Relaxed structures from a DFT study of interstitial O in amorphous In-Ga oxide (In:Ga = 3:1)

They can include metastable forms and reference structures, such as a clean host or a free molecule. Learned potentials proposed many of the starting structures, and made any amorphous part.

A periodic cell (Ga18In54O109, charge -1, net moment 1 μB), relaxed in r2SCAN:
181
Lattice="13.3577 0 0 0 13.3577 0 0 0 13.3577" pbc="T T T"
In 8.346 6.768 0.009
Ga 11.694 10.399 0.042
O 8.782 2.244 0.147
In 0.969 8.675 0.147
O 2.193 13.321 0.058
In 13.275 4.625 0.266
O 0.165 10.576 0.258
O 11.729 8.578 0.471
O 8.283 8.773 0.467
O 11.623 5.947 0.581
O 2.78 10.108 0.743
O 6.453 6.037 0.752
Ga 11.512 13.3 0.878
O 3.545 2.436 1.037
O 11.735 3.172 0.989
O 10.703 11.6 0.996
In 10.1 4.498 1.084
Ga 4.359 9.216 1.256
O 13.229 0.025 1.423
In 1.331 1.635 1.439
In 1.395 11.841 1.418
O 6.515 3.015 1.595
In 6.578 11.948 1.556
O 4.901 13.111 1.699
O 1.351 4.456 1.752
O 1.15 7.597 1.842
In 2.692 6.083 1.886
O 9.391 6.348 2.016
In 8.251 1.956 2.103
O 4.173 7.617 2.137
Ga 8.409 9.079 2.208
O 5.511 10.268 2.168
O 10.485 0.651 2.285
Ga 4.815 3.048 2.255
In 11.435 7.202 2.282
O 7.815 0.034 2.56
O 8.062 10.798 2.744
O 9.449 3.473 2.838
O 4.397 4.776 2.798
In 5.852 6.426 2.763
O 2.187 0.251 2.901
In 9.714 12.088 2.895
In 11.444 2.448 2.953
O 9.901 8.627 3.203
O 0.848 10.771 3.229
O 0.16 2.281 3.281
O 7.146 8.125 3.309
O 12.077 5.303 3.447
In 1.045 8.663 3.545
In 4.174 0.013 3.61
O 4.801 2.026 3.829
In 0.629 4.322 3.776
O 1.993 5.967 3.997
O 12.46 8.025 3.988
O 11.185 11.14 3.96
In 8.774 6.961 4.149
In 6.321 10.17 4.094
O 7.524 5.295 4.27
Ga 7.395 0.137 4.411
Ga 12.952 11.428 4.401
O 5.93 12.401 4.408
In 1.337 0.992 4.729
O 7.465 2.003 4.672
O 10.551 2.261 4.84
In 3.522 4.844 4.823
O 4.382 9.937 4.786
O 12.928 13.197 4.824
O 2.198 3.117 4.879
O 4.917 6.581 4.855
O 8.953 12.698 4.949
In 8.948 3.671 5.042
In 10.953 9.29 5.013
O 1.988 8.675 5.279
Ga 5.768 2.394 5.397
In 12.146 6.167 5.389
O 3.183 13.101 5.472
In 11.124 0.484 5.619
O 10.353 7.291 5.551
O 7.572 10.19 5.734
In 3.908 8.122 5.795
O 12.766 10.295 5.908
O 5.091 3.998 5.979
O 13.215 4.398 5.994
In 6.421 5.713 6.165
O 10.472 4.831 6.256
O 7.795 7.302 6.347
In 3.976 11.25 6.264
Ga 8.842 11.516 6.466
O 5.553 1.209 6.747
O 10.054 10.115 6.708
O 1.309 1.176 6.864
In 1.512 3.301 6.924
O 7.933 4.363 6.861
O 2.578 5.173 7.013
O 13.303 7.236 7.023
Ga 7.158 8.938 7.021
In 0.908 9.264 6.956
O 10.362 12.679 7.105
O 5.298 8.988 7.195
O 11.643 1.634 7.317
In 3.493 0.765 7.429
In 9.401 6.282 7.404
O 2.285 10.764 7.41
In 11.687 3.719 7.533
Ga 1.577 6.529 7.695
O 2.733 7.952 7.689
O 4.953 12.327 7.686
O 5.237 6.241 7.868
In 11.524 11.041 7.917
O 7.767 11.992 7.921
Ga 6.649 0.188 7.969
O 8.038 1.461 8.058
O 3.194 2.703 8.107
In 4.342 4.4 8.152
O 13.253 12.259 8.213
In 9.919 0.863 8.561
In 13.225 0.95 8.608
O 0.145 3.147 8.557
O 10.31 7.713 8.62
O 7.77 9.031 8.713
O 12.952 9.591 8.765
Ga 1.528 11.667 8.802
In 7.882 3.526 8.857
In 4.529 8.021 8.944
O 10.027 3.105 8.955
O 5.838 3.46 9.139
O 11.826 5.304 9.134
In 12.293 7.458 9.101
O 2.758 13.026 9.17
O 8.724 5.555 9.399
O 0.964 6.499 9.453
Ga 8.347 10.642 9.514
O 10.07 11.424 9.487
O 5.93 0.343 9.744
In 4.785 11.778 9.673
O 11.456 0.43 9.826
O 4.122 9.834 9.914
In 0.336 4.521 10.063
In 8.823 7.673 10.18
O 6.723 11.107 10.429
O 0.565 1.17 10.601
O 4.171 6.836 10.608
O 1.256 11.183 10.59
In 5.487 2.235 10.744
In 10.354 4.819 10.684
Ga 13.113 10.082 10.667
O 2.21 4.535 10.908
O 7.699 2.756 10.984
O 12.479 8.386 11.046
Ga 10.752 12.51 10.964
O 9.014 0.059 11.113
O 10.515 2.754 11.101
O 8.807 9.568 11.062
In 2.167 0.065 11.241
In 2.198 6.62 11.355
In 7.035 12.872 11.52
O 3.564 1.745 11.566
O 10.29 6.746 11.605
O 7.146 7.329 11.635
O 11.756 11.047 11.622
O 12.437 4.208 11.672
O 1.951 8.671 11.714
O 3.981 12.154 11.665
Ga 9.119 1.783 11.775
In 12.507 2.032 11.877
In 3.417 10.102 11.879
O 5.25 4.08 12.108
In 7.056 9.561 12.203
In 5.268 6.365 12.333
O 11.281 0.456 12.508
O 6.127 1.09 12.531
Ga 11.89 7.236 12.461
In 3.063 3.612 12.573
O 0.385 6.579 12.617
O 8.823 4.82 12.81
O 5.05 8.995 12.857
In 7.082 3.589 12.993
O 0.932 2.717 13.053
O 7.196 11.507 13.069
O 3.283 5.801 13.183
In 4.241 0.572 13.303

A periodic cell (Ga18In54O109, charge -1, net moment 1 μB), relaxed in HSE06:
181
Lattice="13.3577 0 0 0 13.3577 0 0 0 13.3577" pbc="T T T"
Ga 11.675 10.385 0.029
O 2.208 13.318 0.037
O 8.757 2.157 0.116
In 8.243 6.748 0.12
In 0.973 8.676 0.129
O 0.142 10.549 0.248
In 13.258 4.625 0.26
O 11.685 8.573 0.453
O 8.259 8.759 0.515
O 11.631 5.96 0.604
O 2.771 10.163 0.73
O 6.346 6.147 0.817
Ga 11.517 13.289 0.857
O 3.565 2.454 1.035
O 11.718 3.201 1.001
O 10.702 11.601 0.978
In 10.109 4.541 1.132
Ga 4.341 9.283 1.26
O 13.241 0.002 1.391
In 1.318 1.611 1.434
In 1.389 11.823 1.368
O 6.524 3.006 1.578
In 6.58 11.953 1.563
O 1.327 4.495 1.738
O 4.904 13.111 1.687
O 1.151 7.642 1.841
In 2.66 6.107 1.878
In 8.263 1.963 2.079
O 9.4 6.365 2.061
Ga 4.834 3.087 2.249
O 4.086 7.695 2.152
O 5.506 10.291 2.211
O 10.515 0.634 2.275
In 11.43 7.227 2.285
Ga 8.387 9.087 2.252
O 7.829 0.05 2.544
O 9.459 3.449 2.832
O 4.399 4.805 2.801
In 5.745 6.545 2.781
O 8.059 10.816 2.751
O 2.196 0.296 2.899
In 11.436 2.432 2.942
In 9.724 12.089 2.885
O 9.88 8.632 3.23
O 0.861 10.794 3.211
O 0.148 2.294 3.264
O 7.136 8.123 3.349
O 12.094 5.332 3.463
In 1.039 8.698 3.54
In 4.18 0.053 3.59
O 4.819 2.049 3.818
In 0.626 4.333 3.756
O 11.196 11.125 3.918
O 2.005 5.95 3.984
O 12.461 8.05 3.966
In 6.313 10.227 4.13
In 8.778 6.96 4.174
Ga 7.417 0.147 4.39
O 7.622 5.26 4.359
Ga 12.948 11.437 4.371
O 5.935 12.439 4.38
In 1.329 1.012 4.71
O 7.473 1.997 4.706
O 10.552 2.254 4.834
In 3.526 4.843 4.813
O 4.397 9.956 4.848
O 12.927 13.204 4.807
O 2.187 3.132 4.864
O 4.925 6.588 4.87
O 8.956 12.684 4.925
In 10.959 9.296 5.003
In 8.959 3.666 5.073
O 1.995 8.67 5.267
Ga 5.773 2.383 5.4
In 12.141 6.169 5.391
O 3.181 13.129 5.448
In 11.156 0.504 5.63
O 10.373 7.297 5.558
O 7.571 10.173 5.746
In 3.917 8.134 5.811
O 12.775 10.296 5.869
O 5.101 3.998 5.958
O 13.22 4.412 5.996
In 6.443 5.701 6.177
O 10.478 4.828 6.28
In 3.884 11.286 6.255
O 7.814 7.284 6.369
Ga 8.826 11.529 6.453
O 10.066 10.149 6.676
O 1.297 1.189 6.834
O 5.543 1.211 6.76
In 1.518 3.304 6.903
O 7.942 4.357 6.914
In 0.883 9.251 6.926
O 2.582 5.164 7.013
O 13.32 7.237 7.028
Ga 7.176 8.918 7.036
O 10.354 12.708 7.091
O 5.33 8.907 7.216
O 11.652 1.654 7.323
In 3.475 0.758 7.428
In 9.4 6.264 7.418
O 2.235 10.75 7.404
In 11.731 3.731 7.519
Ga 1.594 6.526 7.697
O 2.752 7.941 7.679
O 4.879 12.325 7.684
O 5.251 6.191 7.88
In 11.504 11.06 7.899
O 7.737 12.028 7.87
Ga 6.66 0.216 7.966
O 8.047 1.486 8.094
O 3.198 2.695 8.073
In 4.365 4.36 8.112
O 13.224 12.268 8.196
In 9.929 0.887 8.535
In 13.231 0.95 8.607
O 0.176 3.139 8.551
O 10.312 7.658 8.653
O 7.811 9.008 8.719
O 12.903 9.591 8.734
Ga 1.49 11.664 8.796
In 7.876 3.531 8.889
In 4.532 7.978 8.946
O 10.051 3.115 8.968
O 11.88 5.292 9.103
In 12.303 7.452 9.097
O 2.681 13.051 9.141
O 5.829 3.449 9.166
O 8.74 5.53 9.424
O 0.986 6.487 9.454
O 10.057 11.392 9.477
Ga 8.371 10.582 9.553
O 5.932 0.321 9.735
In 4.83 11.737 9.651
O 11.437 0.41 9.797
O 4.164 9.806 9.905
In 0.377 4.51 10.049
In 8.833 7.616 10.229
O 6.76 11.106 10.429
O 0.551 1.148 10.603
In 10.428 4.802 10.62
O 4.184 6.83 10.631
Ga 13.062 10.086 10.631
O 1.222 11.139 10.56
In 5.476 2.204 10.731
O 2.214 4.531 10.942
Ga 10.742 12.504 10.942
O 7.713 2.722 10.976
O 12.503 8.378 11.036
O 9.02 0.032 11.127
O 10.528 2.761 11.081
O 8.798 9.508 11.095
In 2.189 0.083 11.214
In 2.212 6.605 11.372
In 7.046 12.865 11.519
O 3.563 1.756 11.569
O 12.482 4.188 11.649
O 10.346 6.672 11.57
O 11.729 11.044 11.612
O 3.958 12.147 11.595
O 7.144 7.294 11.687
Ga 9.159 1.762 11.753
O 2.023 8.636 11.759
In 12.527 2.035 11.877
In 3.44 10.102 11.854
O 5.276 4.063 12.128
In 7.068 9.551 12.247
In 5.275 6.288 12.323
O 11.294 0.475 12.496
O 6.102 1.072 12.501
Ga 11.892 7.228 12.46
In 3.066 3.611 12.594
O 0.385 6.585 12.621
O 5.063 9.105 12.882
In 7.099 3.492 12.964
O 8.745 4.82 12.951
O 0.927 2.706 13.077
O 7.182 11.515 13.075
O 3.29 5.779 13.195
In 4.234 0.592 13.313

A periodic cell (Ga18In54O109, charge -2), relaxed in r2SCAN:
181
Lattice="13.3577 0 0 0 13.3577 0 0 0 13.3577" pbc="T T T"
Ga 11.674 10.348 0.009
In 8.231 6.759 0.148
In 0.915 8.629 0.111
O 2.203 13.304 0.053
O 8.69 2.223 0.236
In 13.269 4.591 0.231
O 0.145 10.538 0.245
O 11.711 8.52 0.422
O 11.598 5.895 0.542
O 8.286 8.786 0.487
O 2.782 10.127 0.74
O 6.328 6.13 0.823
Ga 11.573 13.22 0.893
O 3.515 2.435 1.033
O 11.752 3.156 1.014
In 10.078 4.423 1.002
O 10.712 11.54 1.004
Ga 4.354 9.232 1.273
In 1.326 1.602 1.434
In 1.412 11.788 1.4
O 13.274 13.315 1.486
O 6.424 3.079 1.619
In 6.589 11.966 1.564
O 1.332 4.468 1.74
O 4.938 13.161 1.707
O 1.123 7.594 1.828
In 2.668 6.093 1.879
O 9.397 6.323 2.038
In 8.115 2.03 2.193
O 4.117 7.659 2.192
Ga 8.416 9.111 2.225
O 5.494 10.304 2.186
O 10.561 0.596 2.288
Ga 4.731 3.072 2.283
In 11.431 7.164 2.253
O 7.835 0.054 2.574
O 9.441 3.479 2.843
O 4.326 4.8 2.825
In 5.803 6.455 2.833
O 8.061 10.825 2.756
O 2.213 0.255 2.909
In 11.425 2.417 2.95
In 9.719 12.101 2.888
O 9.907 8.637 3.193
O 0.855 10.742 3.223
O 0.153 2.268 3.275
O 7.142 8.163 3.32
O 12.072 5.329 3.429
In 1.05 8.626 3.549
In 4.187 0.015 3.618
In 0.603 4.321 3.75
O 4.777 2.038 3.847
O 1.942 5.995 4.002
O 12.45 8.032 3.973
O 11.181 11.164 3.976
In 8.771 6.965 4.134
In 6.325 10.178 4.106
O 7.451 5.347 4.224
Ga 7.405 0.132 4.425
Ga 12.965 11.42 4.383
O 5.94 12.404 4.418
O 7.446 2.014 4.624
In 1.337 0.988 4.715
O 10.536 2.232 4.84
In 3.475 4.879 4.847
O 4.387 9.954 4.801
O 12.942 13.182 4.835
O 2.185 3.131 4.858
O 4.884 6.6 4.883
In 8.956 3.684 5.021
In 10.952 9.307 5.008
O 8.961 12.705 4.969
O 1.987 8.701 5.286
Ga 5.761 2.417 5.403
In 12.146 6.192 5.367
O 10.346 7.325 5.543
O 3.2 13.093 5.477
In 11.119 0.445 5.61
O 7.589 10.187 5.737
In 3.903 8.153 5.816
O 12.763 10.306 5.901
O 5.058 4.012 5.977
O 13.201 4.402 5.953
O 10.447 4.866 6.176
In 6.409 5.715 6.164
O 7.788 7.301 6.346
In 3.978 11.259 6.283
Ga 8.843 11.53 6.492
O 5.569 1.207 6.737
O 10.062 10.133 6.717
O 1.336 1.164 6.848
O 7.884 4.316 6.781
In 1.507 3.297 6.89
O 2.564 5.178 7.013
O 13.312 7.253 7.008
Ga 7.175 8.944 7.034
In 0.891 9.281 6.956
O 10.348 12.705 7.148
O 5.312 9.002 7.207
O 11.698 1.615 7.271
In 3.501 0.768 7.428
In 9.422 6.315 7.385
O 2.279 10.771 7.418
In 11.657 3.713 7.456
Ga 1.58 6.553 7.682
O 2.745 7.968 7.694
O 4.951 12.339 7.704
O 5.228 6.243 7.874
In 11.509 11.056 7.945
O 7.739 11.959 7.925
Ga 6.668 0.178 7.971
O 8.044 1.447 8.045
O 3.191 2.709 8.095
In 4.336 4.404 8.171
O 13.245 12.258 8.258
In 9.969 0.996 8.549
O 0.148 3.131 8.498
In 13.246 0.957 8.6
O 10.318 7.741 8.613
O 7.778 9.009 8.73
O 10.04 3.189 8.829
In 7.917 3.525 8.798
O 12.944 9.593 8.764
Ga 1.534 11.668 8.82
O 11.896 5.304 9.012
In 4.545 8.029 8.951
O 5.862 3.455 9.112
In 12.288 7.443 9.108
O 2.76 13.03 9.174
O 8.716 5.566 9.325
O 0.991 6.518 9.445
Ga 8.377 10.602 9.543
O 10.067 11.445 9.523
In 4.819 11.779 9.693
O 5.958 0.334 9.755
O 11.453 0.518 9.863
O 4.142 9.841 9.926
In 0.432 4.502 9.972
In 8.851 7.593 10.216
In 10.447 4.655 10.503
O 6.761 11.103 10.456
O 0.589 1.192 10.585
O 4.185 6.856 10.616
O 1.269 11.163 10.601
In 5.506 2.236 10.719
Ga 13.111 10.073 10.662
O 2.311 4.534 10.829
O 7.717 2.751 10.976
O 12.509 8.366 11.047
Ga 10.778 12.547 10.99
O 8.829 9.505 11.076
In 2.171 0.075 11.24
O 9.052 0.086 11.218
In 2.206 6.609 11.344
O 10.393 6.584 11.449
In 7.076 12.884 11.536
O 3.581 1.741 11.554
O 10.543 2.861 11.555
O 12.584 4.219 11.573
O 11.744 11.012 11.597
O 7.144 7.314 11.683
O 1.979 8.653 11.726
O 3.992 12.159 11.669
Ga 9.125 1.827 11.846
In 12.479 2.034 11.843
In 3.416 10.107 11.889
O 5.235 4.084 12.097
In 7.066 9.55 12.209
In 5.253 6.359 12.341
Ga 11.88 7.153 12.411
O 11.427 0.335 12.516
O 6.129 1.106 12.528
In 3.049 3.601 12.552
O 0.396 6.565 12.617
O 8.671 4.853 12.912
O 5.051 9.016 12.878
In 7.032 3.529 12.995
O 0.943 2.691 13.05
O 7.197 11.504 13.079
O 3.263 5.79 13.178
In 4.246 0.575 13.3

A periodic cell (Ga18In54O109, charge -2), relaxed in HSE06:
181
Lattice="13.3577 0 0 0 13.3577 0 0 0 13.3577" pbc="T T T"
O 2.22 13.3 0.027
In 0.92 8.619 0.088
O 8.649 2.147 0.212
In 13.258 4.594 0.235
In 8.186 6.743 0.209
O 0.136 10.509 0.224
O 11.683 8.519 0.41
O 8.264 8.763 0.53
O 11.616 5.92 0.571
O 2.799 10.169 0.721
O 6.289 6.16 0.857
Ga 11.585 13.201 0.878
O 3.529 2.448 1.028
O 11.729 3.194 1.044
O 10.717 11.535 0.988
In 10.098 4.489 1.086
Ga 4.354 9.268 1.276
In 1.412 11.765 1.343
In 1.32 1.577 1.429
O 13.292 13.288 1.459
O 6.428 3.068 1.605
In 6.584 11.968 1.57
O 1.319 4.515 1.727
O 4.928 13.152 1.694
O 1.171 7.652 1.828
In 2.666 6.115 1.879
O 9.41 6.346 2.077
In 8.118 2.035 2.171
O 4.104 7.693 2.187
O 5.491 10.319 2.223
O 10.589 0.577 2.275
Ga 4.743 3.098 2.277
In 11.427 7.199 2.263
Ga 8.394 9.116 2.261
O 7.844 0.066 2.554
O 4.336 4.817 2.83
In 5.766 6.509 2.847
O 8.058 10.84 2.755
O 2.221 0.312 2.914
In 11.416 2.393 2.946
O 9.434 3.459 2.852
In 9.726 12.099 2.876
O 9.887 8.644 3.221
O 0.871 10.77 3.201
O 0.14 2.287 3.259
O 12.086 5.362 3.442
O 7.132 8.163 3.353
In 1.047 8.67 3.545
In 4.187 0.046 3.603
In 0.601 4.338 3.728
O 4.787 2.051 3.835
O 12.456 8.056 3.949
O 11.195 11.147 3.926
O 1.955 5.982 3.989
In 6.313 10.219 4.136
In 8.772 6.984 4.172
O 7.504 5.344 4.265
Ga 12.962 11.437 4.348
Ga 7.423 0.137 4.399
O 5.942 12.435 4.387
O 7.446 2.007 4.642
In 1.322 1.018 4.698
O 10.528 2.227 4.834
O 2.167 3.153 4.848
In 3.475 4.881 4.841
O 12.931 13.196 4.811
O 4.886 6.605 4.896
O 4.398 9.974 4.866
O 8.967 12.695 4.937
In 8.95 3.688 5.035
In 10.962 9.322 4.998
O 1.992 8.694 5.279
Ga 5.76 2.403 5.402
In 12.141 6.196 5.368
O 3.188 13.12 5.455
In 11.144 0.47 5.628
O 10.372 7.34 5.553
O 7.593 10.164 5.735
In 3.91 8.162 5.829
O 12.775 10.307 5.851
O 5.067 4.009 5.954
O 13.192 4.42 5.961
O 10.443 4.872 6.191
In 6.422 5.713 6.166
In 3.877 11.293 6.276
O 7.811 7.284 6.365
Ga 8.822 11.551 6.473
O 5.549 1.208 6.747
O 10.073 10.18 6.685
O 1.314 1.189 6.815
O 7.88 4.309 6.799
In 1.499 3.311 6.876
In 0.86 9.269 6.928
O 2.569 5.172 7.008
O 13.328 7.253 7.017
Ga 7.193 8.931 7.043
O 10.326 12.743 7.139
O 5.345 8.915 7.227
O 11.71 1.64 7.279
In 3.467 0.765 7.428
In 9.426 6.305 7.4
O 2.221 10.754 7.419
In 11.675 3.733 7.461
Ga 1.598 6.55 7.688
O 2.767 7.953 7.688
O 4.844 12.342 7.715
O 7.677 12.012 7.838
O 5.248 6.188 7.886
In 11.478 11.088 7.937
Ga 6.671 0.223 7.965
O 8.05 1.481 8.083
O 3.187 2.707 8.06
In 4.368 4.356 8.121
O 13.204 12.275 8.229
In 9.978 1.036 8.531
O 0.168 3.138 8.502
In 13.254 0.965 8.605
O 10.321 7.696 8.644
O 7.823 8.996 8.728
O 12.886 9.596 8.731
O 10.052 3.21 8.819
In 7.916 3.537 8.812
Ga 1.481 11.669 8.811
O 11.922 5.299 9.021
In 4.55 7.977 8.954
O 5.862 3.433 9.13
In 12.296 7.434 9.103
O 2.633 13.084 9.136
O 8.724 5.55 9.341
O 1.009 6.5 9.447
O 10.045 11.423 9.518
Ga 8.415 10.529 9.6
O 5.964 0.31 9.748
In 4.884 11.724 9.67
O 11.433 0.496 9.835
O 4.203 9.801 9.926
In 0.441 4.498 9.982
In 8.859 7.538 10.253
In 10.48 4.636 10.492
O 6.811 11.095 10.455
O 0.567 1.184 10.596
O 4.201 6.835 10.635
Ga 13.059 10.071 10.624
O 1.227 11.116 10.563
In 5.516 2.21 10.72
O 2.284 4.527 10.885
O 7.727 2.744 10.982
O 12.523 8.355 11.034
Ga 10.771 12.552 10.981
O 8.824 9.437 11.118
In 2.193 0.105 11.207
O 9.056 0.07 11.241
In 2.224 6.592 11.36
O 10.559 2.841 11.528
O 10.415 6.54 11.45
In 7.091 12.87 11.537
O 3.586 1.755 11.557
O 12.599 4.207 11.582
O 11.714 11.004 11.584
O 3.962 12.145 11.58
O 7.147 7.274 11.724
Ga 9.142 1.817 11.838
O 2.048 8.618 11.764
In 12.491 2.036 11.86
In 3.443 10.1 11.867
O 5.261 4.065 12.115
In 5.267 6.293 12.338
In 7.076 9.531 12.254
Ga 11.882 7.149 12.415
O 11.449 0.334 12.508
O 6.105 1.069 12.499
In 3.058 3.602 12.574
O 0.396 6.575 12.621
O 5.072 9.089 12.895
In 7.056 3.493 12.987
O 8.661 4.838 13.021
O 0.925 2.681 13.083
O 7.176 11.5 13.085
O 3.281 5.771 13.191
In 4.24 0.59 13.305
Ga 11.665 10.337 13.351
